Relaxed point defects in Na8SrZnW2N8 (C2)

Each is one defect in a periodic cell, named by the atoms that it adds and removes. Nearby atoms may have rearranged, and its site needn't be the most stable one. Unless it was free, the lattice is the bulk crystal's, which may come from another functional.

One interstitial N atom (N33Na32Sr4W8Zn4, charge +2, atomic moments summing to 0.6 μB), loosely relaxed in r2SCAN:
81
Lattice="8.3118 0 7.6317 8.8757 0 -7.4881 0.282 9.2677 -7.5599" pbc="T T T"
N 9.714 7.776 -13.213
Na 9.04 9.145 -11.391
Na 9.05 6.09 -11.279
W 6.742 7.23 -9.571
Na 10.948 8.545 -9.543
N 13.831 8.547 -9.452
N 5.357 8.602 -9.516
N 9.505 3.82 -9.409
Na 11.298 5.406 -9.259
N 8.501 7.822 -9.327
N 6.404 5.92 -8.255
Na 4.545 7.258 -7.659
Na 13.115 7.328 -7.505
Sr 8.875 5.895 -7.385
Na 8.816 9.111 -7.403
Na 9.153 2.709 -7.302
N 7.081 1.467 -7.039
N 2.748 5.868 -6.952
N 11.37 5.911 -6.751
Na 10.894 0.796 -5.724
N 13.088 2.613 -5.657
N 5.047 3.183 -5.656
Na 6.221 5.503 -5.75
Na 14.888 5.607 -5.663
W 6.816 2.588 -5.566
N 9.431 7.829 -5.567
N 4.007 8.398 -5.589
N 8.188 3.972 -5.501
W 2.564 7.091 -5.543
N 12.577 8.541 -5.505
W 11.172 7.181 -5.385
Na 6.49 8.654 -5.281
Na 15.204 8.717 -5.324
N 13.521 3.687 -5.166
Na 11.008 4.171 -4.975
N 7.056 1.622 -3.967
N 2.728 6.241 -3.867
Na 4.468 1.445 -3.807
Zn 8.704 2.915 -3.785
Na 8.662 6.076 -3.776
Na 8.784 9.249 -3.757
N 11.392 6.412 -3.677
N 14.892 6.547 -3.666
Zn 4.395 7.495 -3.708
Zn 13.098 7.728 -3.663
N 10.403 1.633 -3.648
Na 4.479 4.564 -3.65
N 6.151 6.301 -3.623
Na 12.977 1.175 -3.533
Na 13.236 4.916 -3.159
W 2.046 2.475 -2.08
Na 6.652 4.084 -2.1
Na 10.665 8.43 -2.079
W 10.582 2.479 -1.976
W 6.35 7.167 -1.98
N 3.787 3.106 -1.86
N 9.169 3.816 -1.95
Na 7.032 0.891 -1.816
N 12.327 3.133 -1.824
N 8.109 7.783 -1.816
Na 15.552 0.798 -1.689
Na 10.925 5.397 -1.69
Na 15.366 3.838 -1.621
N 1.844 1.166 -0.763
N 10.364 1.296 -0.55
N 6.097 5.952 -0.567
Sr 4.326 1.039 -0.26
Sr 12.907 1.19 0.035
Na 4.248 4.44 -0.02
Na 12.872 4.424 0.05
Sr 8.564 5.953 0.112
Na 8.611 9.119 0.08
Na 8.647 2.813 0.153
N 6.733 1.485 0.638
Na 10.453 0.799 1.829
W 6.476 2.545 2.13
N 7.826 3.876 2.106
Na 10.878 3.953 2.26
N 6.708 1.576 3.64
N 10.135 1.809 3.803
Zn 8.503 3.073 3.834

One interstitial Na atom (N32Na33Sr4W8Zn4, charge +1), loosely relaxed in r2SCAN:
81
Lattice="8.3118 0 7.6317 8.8757 0 -7.4881 0.282 9.2677 -7.5599" pbc="T T T"
N 9.543 7.815 -13.008
Na 8.932 6.105 -11.199
Na 11.724 9.096 -10.395
N 13.888 8.52 -9.56
W 6.555 7.245 -9.468
N 5.166 8.617 -9.456
N 9.435 3.914 -9.398
N 8.277 7.916 -9.257
Na 11.361 5.448 -9.246
N 6.329 6.07 -8.02
Na 10.089 8.52 -8.019
Na 8.831 2.643 -7.47
Sr 8.836 5.715 -7.465
Na 13.181 7.472 -7.492
Na 4.475 7.475 -7.448
N 11.349 6.048 -6.892
N 2.671 6.06 -6.949
Na 7.556 8.505 -6.892
N 7.072 1.28 -6.788
Na 10.504 0.838 -5.689
N 5.093 3.177 -5.661
Na 6.309 5.455 -5.68
N 9.406 7.918 -5.69
Na 14.912 5.584 -5.609
N 13.609 3.354 -5.537
N 8.243 3.915 -5.536
W 2.415 7.159 -5.465
W 11.125 7.241 -5.457
N 12.519 8.604 -5.479
W 6.833 2.552 -5.43
Na 11.01 4.037 -5.379
N 3.778 8.522 -5.374
Na 15.305 8.622 -5.234
Na 5.911 9.106 -4.502
N 2.662 6.115 -3.896
N 11.27 6.42 -3.777
Na 4.407 1.348 -3.696
N 7.027 1.802 -3.719
Na 12.985 2 -3.656
Zn 8.764 3.045 -3.718
Na 4.411 4.326 -3.718
Na 12.973 4.802 -3.654
Na 8.736 6.097 -3.73
Zn 4.396 7.099 -3.711
Na 8.698 0.039 -3.557
N 10.502 1.873 -3.64
Zn 12.986 7.683 -3.639
N 6.14 6.113 -3.538
N 14.704 6.391 -3.498
Na 6.602 4.051 -2.127
Na 10.634 8.628 -2.085
W 1.964 2.545 -2.008
Na 14.969 4.059 -1.966
W 6.383 7.161 -1.973
W 10.649 2.672 -1.929
N 8.128 7.822 -1.922
N 3.709 3.167 -1.788
N 12.378 3.362 -1.768
N 9.191 3.949 -1.843
Na 11.054 5.587 -1.682
Na 15.48 0.839 -1.613
Na 6.841 0.892 -1.646
N 1.727 1.283 -0.643
N 10.499 1.397 -0.576
N 6.127 6.069 -0.484
Sr 4.196 1.346 0.023
Na 4.327 4.568 0
Na 8.566 2.546 0.1
Sr 8.552 5.767 0.106
Na 8.551 8.968 0.098
Sr 12.921 1.353 0.164
Na 12.798 4.577 0.18
N 6.623 1.399 0.755
Na 10.296 0.888 1.844
N 7.92 3.95 2.041
W 6.463 2.668 2.113
Na 10.52 4.059 2.328
Na 8.387 0.039 3.719
N 6.609 1.864 3.822
N 10.073 1.776 3.923
Zn 8.35 3.04 3.904

One interstitial Sr atom (N32Na32Sr5W8Zn4, charge +2), loosely relaxed in r2SCAN:
81
Lattice="8.3118 0 7.6317 8.8757 0 -7.4881 0.282 9.2677 -7.5599" pbc="T T T"
N 9.64 7.768 -13.182
Na 9.079 6.144 -11.254
Na 9.024 9.184 -11.305
Na 11.03 8.574 -9.568
N 13.773 8.562 -9.609
N 9.547 4.039 -9.495
W 6.69 7.275 -9.506
N 5.346 8.687 -9.539
N 8.467 7.838 -9.402
Na 11.495 5.552 -9.268
N 6.396 6.181 -8.008
Na 4.177 7.39 -7.975
Na 8.842 2.79 -7.523
Sr 8.939 5.901 -7.495
Na 13.213 7.486 -7.485
Na 8.903 9.061 -7.495
Na 17.156 8.975 -7.351
N 6.959 1.374 -6.924
N 11.45 5.99 -6.853
Na 6.264 8.199 -6.422
Na 10.443 0.79 -5.843
Na 6.325 5.432 -5.731
N 3.904 8.538 -5.688
N 13.624 3.134 -5.575
N 5.074 3.25 -5.594
Na 14.918 5.573 -5.613
W 2.522 7.151 -5.593
N 9.415 7.755 -5.622
W 6.82 2.573 -5.488
N 8.259 3.899 -5.528
Na 10.991 4.036 -5.42
W 11.174 7.172 -5.434
N 12.525 8.579 -5.415
Na 15.1 8.767 -5.126
Na 7.812 8.897 -4.343
N 7.045 1.665 -3.868
N 2.782 6.284 -3.942
Sr 12.923 1.233 -3.845
Zn 8.765 2.912 -3.765
Na 8.747 6.036 -3.806
N 11.352 6.332 -3.75
Zn 4.469 7.457 -3.849
Na 4.507 4.581 -3.689
N 6.214 6.323 -3.668
Na 4.479 1.426 -3.638
N 10.431 1.597 -3.595
Na 13.029 4.596 -3.625
Zn 13.031 7.589 -3.599
N 14.737 6.317 -3.472
Na 10.533 8.614 -2.532
Na 6.675 4.169 -2.185
Na 15.317 4.223 -2.169
W 6.373 7.268 -2.051
W 2.077 2.674 -2.049
N 8.118 7.935 -1.973
W 10.586 2.467 -1.917
N 9.194 3.822 -1.918
N 12.374 3.027 -1.776
N 3.841 3.23 -1.846
Na 6.966 0.945 -1.723
Na 10.973 5.365 -1.746
Na 14.611 1.299 -1.542
N 1.744 1.401 -0.713
N 6.145 6.101 -0.607
N 10.325 1.29 -0.498
Sr 4.284 1.305 -0.086
Na 4.395 4.525 0.015
Na 12.972 4.505 0.02
Na 8.589 2.719 0.138
Sr 8.563 5.856 0.105
Sr 12.644 1.332 0.479
N 11.033 5.922 0.644
N 6.807 1.23 0.851
Na 10.078 0.747 1.988
N 7.87 3.972 1.997
W 6.522 2.575 2.13
Na 10.889 4.041 2.226
Zn 8.548 3.184 3.74
N 10.132 1.836 3.918
N 6.679 1.909 3.884
Na 8.212 0.929 5.351

One interstitial Zn atom (N32Na32Sr4W8Zn5, charge +2), loosely relaxed in r2SCAN:
81
Lattice="8.3118 0 7.6317 8.8757 0 -7.4881 0.282 9.2677 -7.5599" pbc="T T T"
N 9.568 7.825 -12.963
Na 7.171 8.618 -12.779
Na 9.016 6.019 -11.191
Na 11.896 9.242 -10.53
N 9.489 3.905 -9.393
W 6.503 7.246 -9.44
N 5.046 8.506 -9.416
N 13.874 8.48 -9.439
Na 11.416 5.42 -9.218
N 8.182 8.046 -8.967
Na 10.453 8.344 -8.254
N 6.269 5.937 -8.147
Na 8.845 2.647 -7.458
Sr 8.766 5.722 -7.454
Na 4.582 7.447 -7.326
Na 13.315 7.422 -7.324
Zn 8.078 8.827 -7.087
N 2.72 6.083 -6.924
N 11.321 6.137 -6.923
N 7.069 1.284 -6.805
N 9.299 8.014 -5.791
Na 10.41 0.818 -5.681
Na 6.267 5.444 -5.67
N 5.051 3.134 -5.645
N 13.8 3.281 -5.578
Na 15.126 5.488 -5.59
N 8.194 3.926 -5.534
W 11.051 7.301 -5.494
N 12.434 8.642 -5.48
W 6.808 2.535 -5.44
W 2.442 7.172 -5.431
Na 10.861 4.11 -5.27
N 3.803 8.544 -5.319
Na 6.15 8.888 -4.722
N 2.669 6.119 -3.865
N 11.229 6.411 -3.863
Na 4.312 1.377 -3.834
Na 8.76 9.244 -3.757
N 7.041 1.756 -3.741
N 10.534 1.949 -3.722
Na 13.084 1.997 -3.715
Zn 8.723 3.034 -3.711
Na 4.394 4.33 -3.695
Na 13.075 4.84 -3.725
Na 8.712 6.027 -3.655
Zn 4.398 7.121 -3.651
Zn 12.986 7.716 -3.695
N 14.805 6.543 -3.552
N 6.132 6.124 -3.522
Na 8.75 0.071 -3.361
Na 6.541 4.055 -2.124
W 2.022 2.524 -1.958
W 10.696 2.693 -1.997
Na 10.739 8.629 -1.966
N 9.242 3.984 -1.892
Na 14.985 3.953 -1.919
W 6.381 7.133 -1.93
N 8.132 7.786 -1.884
N 12.435 3.354 -1.832
Na 6.565 0.906 -1.714
N 3.773 3.13 -1.727
Na 11.214 5.628 -1.708
Na 15.479 0.792 -1.612
N 10.509 1.363 -0.693
N 1.75 1.282 -0.587
N 6.18 5.997 -0.461
Na 8.548 2.512 -0.073
Sr 8.646 5.752 0.025
Sr 12.922 1.294 0.122
Na 4.334 4.556 0.062
Na 8.544 8.953 0.11
Sr 4.17 1.301 0.154
Na 12.781 4.507 0.168
N 6.732 1.148 0.78
Na 10.234 0.987 1.792
N 8.052 3.797 2.01
W 6.606 2.536 2.113
Na 10.597 4.065 2.281
N 6.69 1.803 3.825
Zn 8.453 2.991 3.926
N 10.146 1.723 3.982

N in place of one Na atom (N33Na31Sr4W8Zn4, charge +2), loosely relaxed in r2SCAN:
80
Lattice="8.3118 0 7.6317 8.8757 0 -7.4881 0.282 9.2677 -7.5599" pbc="T T T"
N 9.59 7.848 -13.064
Na 7.137 8.444 -12.483
Na 8.987 6.132 -11.185
Na 9.246 9.249 -11.06
N 9.559 4.093 -9.778
W 6.573 7.181 -9.501
N 5.173 8.567 -9.508
N 8.322 7.809 -9.385
Na 11.257 8.579 -9.41
N 13.882 8.653 -9.352
Na 11.45 5.513 -9.245
N 6.358 5.995 -8.066
Na 4.448 7.335 -7.574
Sr 8.872 5.785 -7.525
Na 8.834 9.064 -7.501
Na 13.264 7.335 -7.395
N 9.266 2.31 -7.235
N 8.068 1.804 -7.013
N 11.376 5.958 -6.894
N 2.705 5.95 -6.817
N 5.332 3.095 -5.719
N 13.543 3.16 -5.697
Na 6.341 5.557 -5.722
Na 10.546 0.859 -5.567
Na 10.92 3.907 -5.644
Na 14.887 5.475 -5.635
N 9.386 7.812 -5.643
N 3.863 8.592 -5.606
W 2.48 7.224 -5.462
W 11.125 7.174 -5.483
N 12.538 8.549 -5.478
Na 6.451 8.593 -5.544
W 7.095 2.675 -5.406
N 8.159 4.156 -5.07
N 7.222 1.569 -3.941
Na 4.439 1.345 -3.795
Na 4.421 4.649 -3.801
Na 12.872 4.551 -3.777
Na 8.756 6.181 -3.775
N 2.74 6.442 -3.778
N 11.277 6.361 -3.793
N 6.098 6.458 -3.685
Zn 12.991 7.562 -3.661
Zn 4.425 7.669 -3.74
Na 13.051 1.423 -3.625
Zn 8.953 3.037 -3.574
N 10.564 1.77 -3.527
N 14.68 6.287 -3.512
Na 10.574 8.52 -2.422
Na 6.787 4.257 -2.275
W 1.869 2.657 -2.12
Na 14.865 4.055 -2.007
W 6.373 7.274 -2.013
N 3.629 3.167 -1.931
N 8.146 7.868 -1.923
Na 6.773 0.845 -1.788
W 10.754 2.546 -1.823
N 9.32 3.878 -1.751
Na 15.702 0.935 -1.707
N 12.491 3.188 -1.668
Na 11.139 5.481 -1.688
N 6.159 6.005 -0.649
N 10.517 1.279 -0.462
N 1.23 1.57 -0.53
Na 4.386 4.469 -0.105
Sr 4.204 1.21 -0.013
Sr 12.951 1.196 0.129
Na 8.575 2.6 0.078
Sr 8.578 5.785 0.083
Na 8.618 8.878 0.065
Na 12.835 4.478 0.221
N 6.655 1.282 0.619
Na 10.38 0.808 1.882
N 7.838 3.885 1.925
W 6.413 2.542 1.987
Na 10.377 4.137 2.336
Na 8.235 0.005 3.606
N 6.609 1.768 3.694
Zn 8.238 3.027 3.758
N 10.011 1.643 3.983

N in place of one Na atom (N33Na31Sr4W8Zn4, charge -2), loosely relaxed in r2SCAN:
80
Lattice="8.3118 0 7.6317 8.8757 0 -7.4881 0.282 9.2677 -7.5599" pbc="T T T"
N 9.7 7.812 -13.13
Na 7.035 8.619 -12.744
Na 9.024 6.082 -11.256
Na 9.176 9.258 -11.19
W 6.648 7.211 -9.558
N 9.641 3.902 -9.388
N 8.386 7.849 -9.4
N 13.845 8.508 -9.381
N 5.262 8.568 -9.439
Na 11.494 5.455 -9.248
Na 11.06 8.373 -9.236
N 6.386 5.928 -8.206
Sr 8.912 5.741 -7.506
N 11.078 6.88 -7.484
Na 4.643 7.336 -7.493
Na 8.918 2.727 -7.417
Na 8.917 8.952 -7.445
Na 13.275 7.333 -7.262
N 2.802 5.962 -6.931
N 7.04 1.284 -6.84
N 11.393 5.709 -6.514
Na 10.735 0.86 -5.7
Na 6.379 5.484 -5.707
N 5.01 3.11 -5.587
Na 14.861 5.348 -5.586
N 13.758 3.105 -5.506
N 8.111 3.898 -5.5
W 2.57 7.156 -5.502
N 3.98 8.511 -5.508
W 6.779 2.499 -5.432
W 11.021 7.321 -5.442
N 9.244 7.891 -5.408
N 12.46 8.651 -5.399
Na 6.822 8.623 -5.216
Na 11.688 4.278 -4.71
N 2.768 6.244 -3.877
N 7.06 1.66 -3.782
Zn 8.822 3.005 -3.817
Na 4.428 1.314 -3.743
N 10.482 1.751 -3.652
Na 4.479 4.52 -3.71
Na 8.793 6.089 -3.659
N 11.252 6.521 -3.701
N 14.796 6.479 -3.657
Zn 13.023 7.509 -3.708
Zn 4.441 7.574 -3.69
Na 13.022 1.388 -3.642
N 6.153 6.275 -3.58
Na 8.818 9.265 -3.496
Na 14.357 4.202 -2.6
Na 6.621 4.011 -2.147
W 2.127 2.519 -1.975
Na 10.962 8.564 -2.037
W 10.625 2.521 -1.945
N 9.251 3.912 -1.91
W 6.35 7.139 -1.919
N 3.889 3.124 -1.81
Na 6.925 0.817 -1.694
N 12.37 3.126 -1.741
Na 11.286 5.404 -1.739
N 8.092 7.779 -1.744
Na 15.34 0.874 -1.58
N 1.867 1.261 -0.603
N 10.343 1.291 -0.558
N 6.124 5.91 -0.515
Sr 4.385 1.212 0.064
Na 8.591 2.736 0.069
Na 4.28 4.393 0.094
Na 12.942 4.398 0.138
Sr 8.624 5.894 0.087
Na 8.603 9.099 0.104
Sr 12.82 1.177 0.183
N 6.867 1.274 0.729
Na 10.228 0.934 1.889
W 6.62 2.482 2.142
N 7.999 3.877 2.118
Na 10.654 4.022 2.342
N 6.798 1.639 3.811
N 10.201 1.742 3.977
Zn 8.424 3.005 4.001

N in place of one Na atom (N33Na31Sr4W8Zn4, charge +1, atomic moments summing to 0.7 μB), loosely relaxed in r2SCAN:
80
Lattice="8.3118 0 7.6317 8.8757 0 -7.4881 0.282 9.2677 -7.5599" pbc="T T T"
N 9.597 7.773 -13.076
Na 7.018 8.494 -12.503
Na 8.942 6.08 -11.183
Na 9.211 9.165 -11.142
N 9.442 4.056 -9.751
W 6.579 7.207 -9.483
N 5.191 8.611 -9.5
Na 11.267 8.703 -9.521
N 8.336 7.815 -9.375
N 13.883 8.666 -9.369
Na 11.348 5.489 -9.22
N 6.348 6.043 -8.036
Na 4.433 7.363 -7.576
Sr 8.845 5.807 -7.464
Na 8.863 9.097 -7.516
Na 13.2 7.352 -7.438
N 8.015 1.91 -7.128
N 9.394 2.104 -7.08
N 2.722 5.911 -6.808
N 11.378 5.925 -6.833
Na 10.808 3.801 -5.757
N 5.367 3.09 -5.736
N 13.509 3.136 -5.7
Na 6.317 5.547 -5.684
N 9.407 7.819 -5.668
Na 14.835 5.499 -5.622
N 3.88 8.543 -5.583
Na 10.659 0.854 -5.548
W 7.153 2.689 -5.479
W 11.139 7.176 -5.452
N 12.572 8.528 -5.47
Na 6.423 8.693 -5.549
W 2.492 7.178 -5.444
N 8.227 4.162 -5.107
N 7.285 1.563 -3.994
Na 8.563 9.227 -3.963
Na 4.426 1.395 -3.832
Na 12.836 4.555 -3.794
Na 8.78 6.137 -3.752
N 2.747 6.405 -3.755
Na 4.42 4.629 -3.718
N 11.257 6.42 -3.73
Zn 4.445 7.645 -3.735
Na 13.086 1.424 -3.601
Zn 8.918 2.921 -3.573
N 6.122 6.429 -3.631
Zn 12.952 7.6 -3.596
N 14.66 6.303 -3.484
N 10.571 1.642 -3.444
Na 6.836 4.291 -2.272
Na 10.5 8.574 -2.255
W 1.795 2.645 -2.131
W 6.384 7.29 -1.979
N 3.57 3.168 -1.91
Na 14.931 4.081 -1.942
N 8.156 7.876 -1.873
Na 6.817 0.878 -1.838
W 10.762 2.55 -1.817
N 9.314 3.868 -1.785
Na 15.819 1.01 -1.742
N 12.503 3.209 -1.705
Na 11.125 5.483 -1.663
N 1.286 1.464 -0.634
N 6.144 6.04 -0.603
N 10.568 1.333 -0.407
Sr 4.168 1.258 -0.114
Na 4.366 4.47 -0.105
Sr 13.04 1.234 0.084
Na 8.6 2.64 0.09
Sr 8.566 5.824 0.128
Na 12.851 4.475 0.216
Na 8.534 8.957 0.154
N 6.651 1.336 0.521
Na 10.439 0.797 1.867
W 6.393 2.542 1.932
N 7.796 3.915 1.918
Na 10.415 4.077 2.347
N 6.621 1.673 3.583
Zn 8.224 3 3.708
N 9.992 1.703 3.904

N in place of one Na atom (N33Na31Sr4W8Zn4, charge -1, atomic moments summing to 0.6 μB), loosely relaxed in r2SCAN:
80
Lattice="8.3118 0 7.6317 8.8757 0 -7.4881 0.282 9.2677 -7.5599" pbc="T T T"
N 9.7 7.818 -13.123
Na 7.106 8.639 -12.724
Na 9.043 6.086 -11.265
W 6.654 7.208 -9.57
N 5.265 8.562 -9.459
N 9.655 3.902 -9.364
N 8.405 7.806 -9.373
N 13.798 8.482 -9.36
Na 11.545 5.418 -9.277
Na 11.109 8.377 -9.245
N 6.384 5.922 -8.225
Sr 8.828 5.691 -7.572
Na 4.648 7.348 -7.5
Na 8.911 2.659 -7.429
N 11.158 6.797 -7.43
Na 8.867 8.989 -7.446
Na 13.371 7.425 -7.199
N 2.799 5.982 -6.943
N 7.018 1.269 -6.839
N 11.408 5.734 -6.551
Na 10.723 0.849 -5.701
Na 6.341 5.477 -5.703
N 5.02 3.123 -5.605
N 8.126 3.909 -5.55
Na 14.937 5.342 -5.579
N 13.773 3.127 -5.486
W 2.572 7.165 -5.505
N 3.982 8.518 -5.508
W 6.784 2.507 -5.449
W 11.015 7.347 -5.373
N 9.252 7.885 -5.431
N 12.414 8.664 -5.39
Na 6.769 8.635 -5.188
Na 11.714 4.21 -4.664
N 2.763 6.239 -3.885
N 7.07 1.68 -3.795
Zn 8.824 3.022 -3.841
Na 4.423 1.341 -3.739
Na 13.013 1.382 -3.651
N 10.484 1.776 -3.673
Na 4.473 4.513 -3.731
N 11.254 6.512 -3.682
N 14.795 6.483 -3.668
Zn 13.031 7.524 -3.679
Zn 4.429 7.562 -3.695
Na 8.92 -0.001 -3.599
Na 8.764 6.082 -3.638
N 6.141 6.277 -3.583
Na 14.362 4.182 -2.631
Na 6.616 4.001 -2.158
W 2.135 2.507 -1.964
W 10.61 2.522 -1.957
Na 10.954 8.572 -2.006
N 9.243 3.921 -1.928
W 6.325 7.129 -1.918
N 3.9 3.116 -1.812
Na 6.9 0.835 -1.704
N 12.353 3.127 -1.734
Na 11.28 5.396 -1.725
N 8.061 7.784 -1.75
Na 15.308 0.851 -1.584
N 1.872 1.249 -0.597
N 10.323 1.282 -0.576
N 6.117 5.906 -0.506
Sr 4.375 1.208 0.077
Na 8.563 2.75 0.05
Na 4.361 4.366 0.081
Na 12.94 4.421 0.124
Sr 8.631 5.897 0.065
Na 8.592 9.088 0.102
Sr 12.801 1.252 0.177
N 6.851 1.277 0.739
Na 10.169 0.955 1.882
N 8.022 3.864 2.126
W 6.633 2.483 2.16
Na 10.638 4.042 2.319
N 6.803 1.636 3.824
N 10.201 1.733 3.989
Zn 8.434 3 4.018
Na 8.534 0.002 4.072

N in place of one Sr atom (N33Na32Sr3W8Zn4, charge +1), loosely relaxed in r2SCAN:
80
Lattice="8.3118 0 7.6317 8.8757 0 -7.4881 0.282 9.2677 -7.5599" pbc="T T T"
Na 9.174 9.239 -14.996
N 9.662 7.83 -13.197
Na 9.057 5.868 -11.456
Na 9.108 9.246 -11.394
N 9.497 3.869 -9.756
Na 11.126 8.734 -9.713
W 6.82 7.103 -9.638
N 8.452 7.934 -9.596
N 5.371 8.417 -9.502
N 13.905 8.637 -9.426
Na 10.172 5.9 -8.838
N 7.502 5.733 -8.154
N 6.35 6.017 -7.826
Na 13.07 7.331 -7.602
Na 8.8 3.281 -7.535
Na 4.551 7.429 -7.523
Na 8.934 8.903 -7.477
Na 4.65 4.453 -7.226
N 7.122 1.49 -6.896
N 2.809 5.94 -6.801
N 11.388 5.915 -6.75
Na 14.763 5.453 -5.769
Na 10.706 0.944 -5.69
N 13.644 3.189 -5.699
Na 7.579 5.983 -5.66
N 5.055 3.082 -5.469
Na 10.74 4.03 -5.455
W 2.535 7.228 -5.46
N 9.42 7.826 -5.498
N 3.926 8.593 -5.54
W 6.855 2.559 -5.384
W 11.141 7.128 -5.382
N 12.601 8.455 -5.448
N 8.276 3.861 -5.256
Na 15.178 8.695 -5.257
Na 6.409 8.767 -5.309
Na 4.431 1.407 -3.758
N 7.069 1.56 -3.81
Na 12.903 4.519 -3.775
Na 8.602 9.182 -3.809
Na 13.062 1.406 -3.653
Na 4.439 4.784 -3.702
N 11.344 6.329 -3.668
N 2.69 6.509 -3.719
N 6.231 6.495 -3.711
Zn 4.44 7.66 -3.686
Zn 8.79 2.869 -3.586
Zn 12.982 7.579 -3.568
N 10.531 1.699 -3.528
N 14.832 6.166 -3.541
Na 8.939 5.959 -3.397
Na 15.207 3.859 -2.349
W 2.026 2.552 -2.096
Na 6.553 4.041 -2.141
Na 10.585 8.669 -2.116
N 3.819 3.078 -1.999
W 6.416 7.261 -2.003
W 10.741 2.563 -1.867
N 9.319 3.895 -1.826
N 8.176 7.865 -1.772
Na 6.889 0.769 -1.716
N 12.487 3.237 -1.685
Na 15.562 0.925 -1.648
Na 11.253 5.436 -1.562
N 6.135 5.987 -0.654
N 1.771 1.498 -0.57
N 10.499 1.319 -0.491
Na 4.136 4.522 -0.213
Sr 4.282 1.326 -0.054
Sr 12.989 1.232 0.124
Na 8.628 2.648 0.071
Sr 8.611 5.889 0.128
N 6.76 1.277 0.632
Na 10.44 0.757 1.873
W 6.506 2.541 1.992
N 7.919 3.886 1.963
Na 10.744 3.959 2.272
N 6.682 1.716 3.679
Zn 8.49 2.822 3.684
N 10.118 1.513 3.976

N in place of one Sr atom (N33Na32Sr3W8Zn4, charge -1), loosely relaxed in r2SCAN:
80
Lattice="8.3118 0 7.6317 8.8757 0 -7.4881 0.282 9.2677 -7.5599" pbc="T T T"
N 9.709 7.785 -13.184
Na 8.984 5.998 -11.438
Na 9.106 9.251 -11.428
Na 11.243 8.692 -9.816
N 9.48 3.871 -9.657
N 8.506 7.872 -9.652
W 6.822 7.223 -9.563
N 5.396 8.539 -9.546
N 13.905 8.625 -9.463
Na 10.56 5.796 -9.077
N 6.756 5.667 -8.141
Na 4.326 7.557 -7.715
Na 8.828 3.14 -7.516
N 6.585 6.757 -7.509
Na 13.087 7.413 -7.55
Na 9.166 8.553 -7.531
Na 0.329 9.171 -7.523
Na 4.677 4.463 -7.364
N 7.123 1.355 -6.852
N 2.836 5.918 -6.86
N 11.325 6.059 -6.852
Na 10.773 0.932 -5.719
N 13.62 3.226 -5.721
Na 14.736 5.509 -5.679
Na 6.571 8.499 -5.724
Na 6.808 5.452 -5.592
N 3.962 8.543 -5.562
N 5.141 3.167 -5.52
Na 10.733 4.168 -5.46
W 2.578 7.17 -5.47
W 6.889 2.485 -5.377
W 11.158 7.17 -5.378
N 9.482 7.953 -5.356
N 12.635 8.475 -5.404
N 8.319 3.784 -5.309
Na 2.564 3.977 -5.296
Na 15.153 8.675 -5.217
N 7.057 1.551 -3.765
N 2.754 6.414 -3.757
Zn 4.548 7.606 -3.774
Na 4.495 1.382 -3.7
Na 12.952 4.422 -3.691
Na 8.809 6.159 -3.67
N 11.361 6.225 -3.732
Na 13.105 1.347 -3.633
Zn 8.798 2.873 -3.596
Na 4.468 4.702 -3.602
N 6.223 6.356 -3.604
Zn 13.043 7.467 -3.576
N 10.543 1.646 -3.542
N 14.745 6.181 -3.458
Na 10.515 8.691 -2.365
Na 15.305 4.035 -2.241
W 2.026 2.561 -2.095
Na 6.657 4.081 -2.041
W 6.416 7.251 -1.961
W 10.693 2.46 -1.855
N 3.798 3.142 -1.933
N 9.245 3.771 -1.767
N 8.169 7.881 -1.821
Na 7.101 0.833 -1.623
Na 15.526 0.938 -1.618
N 12.408 3.182 -1.645
Na 11.083 5.356 -1.645
N 1.792 1.406 -0.635
N 10.486 1.177 -0.509
N 6.139 6.056 -0.546
Sr 4.327 1.383 -0.111
Na 4.149 4.592 -0.147
Sr 12.976 1.261 0.154
Na 8.708 2.567 0.226
Sr 8.603 5.864 0.158
N 6.774 1.31 0.724
Na 10.433 0.752 1.887
W 6.483 2.605 2.047
N 7.89 3.967 1.97
Na 8.177 0.097 3.694
Zn 8.49 2.968 3.701
N 6.637 1.897 3.78
N 10.132 1.649 3.9
